Relaxed structures: Fm-3m RbCl(110) on F-43m SiGe(110)

2 cells of RbCl(110) on 3 of SiGe(110), with [001] along [1-1-2]; the film is strained by +3.4% and +3.4% in the plane and −2.5% along its normal. The learned potential PET-MAD placed the film on the substrate, for up to three pairs of terminations. DFT then relaxed up to 6 Å on each side of the interface, with the rest of the substrate held and the rest of the film rigid, and the same atoms of each slab alone.

The interface (16 Cl, 36 Ge, 6 H, 16 Rb and 36 Si atoms), relaxed in r2SCAN+rVV10:
110
Lattice="3.9106 5.5305 0 -7.8213 5.5305 0 0 0 56" pbc="T T F"
H 0.014 0.519 7.441
H -1.949 3.64 7.411
H 1.962 3.64 7.411
H -3.897 6.05 7.441
H 0.014 6.05 7.441
H -1.949 9.171 7.411
Si 0.007 1.399 8.649
Si -3.903 6.929 8.649
Si 0.007 6.929 8.649
Ge -1.948 2.748 8.664
Ge -5.858 8.278 8.664
Ge -1.948 8.278 8.664
Si -5.86 4.153 10.583
Si -1.95 4.153 10.583
Si 1.961 4.153 10.583
Ge -7.814 5.533 10.584
Ge -3.903 5.533 10.584
Ge 0.007 5.533 10.584
Si 0.003 1.384 12.536
Ge -1.952 2.767 12.538
Si -3.908 6.914 12.536
Si 0.003 6.914 12.536
Ge -5.862 8.297 12.538
Ge -1.952 8.297 12.538
Ge 0 0 14.492
Si -5.866 4.148 14.492
Si -1.955 4.148 14.492
Si 1.955 4.148 14.492
Ge -3.911 5.53 14.492
Ge 0 5.531 14.492
Si 0 1.383 16.448
Ge -1.955 2.765 16.448
Ge 1.955 2.765 16.448
Si -3.911 6.913 16.448
Si 0 6.913 16.448
Ge -1.955 8.296 16.448
Ge 0 0 18.403
Si -5.866 4.148 18.403
Si -1.955 4.148 18.403
Si 1.955 4.148 18.403
Ge -3.911 5.53 18.403
Ge 0 5.531 18.403
Si 0 1.383 20.358
Ge -1.955 2.765 20.358
Ge 1.955 2.765 20.358
Si -3.911 6.913 20.358
Si 0 6.913 20.358
Ge -1.955 8.296 20.358
Ge 0 0 22.313
Si -5.866 4.148 22.313
Si -1.955 4.148 22.313
Si 1.955 4.148 22.313
Ge -3.911 5.53 22.313
Ge 0 5.531 22.313
Si 0 1.383 24.269
Ge -1.955 2.765 24.269
Ge 1.955 2.765 24.269
Si -3.911 6.913 24.269
Si 0 6.913 24.269
Ge -1.955 8.296 24.269
Ge 0.007 0.018 26.244
Si -5.868 4.15 26.228
Si -1.953 4.164 26.202
Si 1.965 4.153 26.236
Ge -3.91 5.536 26.236
Ge 0.002 5.538 26.225
Ge -1.964 2.731 28.146
Si -0.019 1.363 28.238
Si -0.031 6.944 28.155
Ge -5.82 8.2 28.19
Ge -1.982 8.309 28.194
Si -3.853 6.829 28.253
Si 2.054 4.571 29.569
Si -1.968 4.508 29.677
Si -5.859 4.326 30.013
Ge 0.059 5.675 30.184
Ge 0.035 0.223 30.397
Ge -3.891 5.673 30.414
Cl -2.114 8.737 31.895
Rb -5.249 8.151 32.591
Cl -2.599 3.094 33.144
Rb -1.005 5.905 33.252
Rb -4.917 4.137 35.007
Rb -1.027 1.406 35.135
Cl 1.017 4.144 35.09
Cl -3.243 7.031 35.13
Cl -3.062 2.748 37.364
Cl -6.972 5.513 37.364
Rb -1.106 5.513 37.364
Rb -5.017 8.278 37.364
Rb -1.106 1.365 39.622
Rb -5.017 4.13 39.622
Cl 0.849 4.13 39.622
Cl -3.062 6.895 39.622
Cl -3.062 2.748 41.88
Cl -6.972 5.513 41.88
Rb -1.106 5.513 41.88
Rb -5.017 8.278 41.88
Rb -1.106 1.365 44.139
Rb -5.017 4.13 44.139
Cl 0.849 4.13 44.139
Cl -3.062 6.895 44.139
Rb -1.099 5.519 46.443
Rb -5.01 8.285 46.443
Cl -3.06 2.753 46.465
Cl -6.971 5.519 46.465
Rb -1.107 1.367 48.56
Rb -5.018 4.133 48.56
Cl 0.849 4.13 48.584
Cl -3.061 6.896 48.584

The strained slab of Fm-3m RbCl(110) alone (16 Cl and 16 Rb atoms), relaxed in r2SCAN+rVV10:
32
Lattice="3.9106 5.5305 0 -7.8213 5.5305 0 0 0 28.8" pbc="T T F"
Cl -3.029 2.702 6.558
Cl -6.943 5.478 6.574
Rb -1.093 5.456 6.593
Rb -4.982 8.25 6.615
Rb -1.071 1.332 8.705
Rb -4.981 4.089 8.704
Cl 0.876 4.102 8.705
Cl -3.025 6.861 8.703
Cl -3.031 2.709 11.022
Cl -6.942 5.475 11.022
Rb -1.076 5.475 11.022
Rb -4.987 8.24 11.022
Rb -1.076 1.327 13.28
Rb -4.987 4.092 13.28
Cl 0.88 4.092 13.28
Cl -3.031 6.857 13.28
Cl -3.031 2.709 15.538
Cl -6.942 5.475 15.538
Rb -1.076 5.475 15.538
Rb -4.987 8.24 15.538
Rb -1.076 1.327 17.797
Rb -4.987 4.092 17.797
Cl 0.88 4.092 17.797
Cl -3.031 6.857 17.797
Cl -3.03 2.715 20.123
Cl -6.94 5.48 20.123
Rb -1.069 5.481 20.101
Rb -4.979 8.246 20.101
Rb -1.077 1.329 22.218
Rb -4.987 4.095 22.218
Cl 0.88 4.092 22.242
Cl -3.031 6.857 22.242
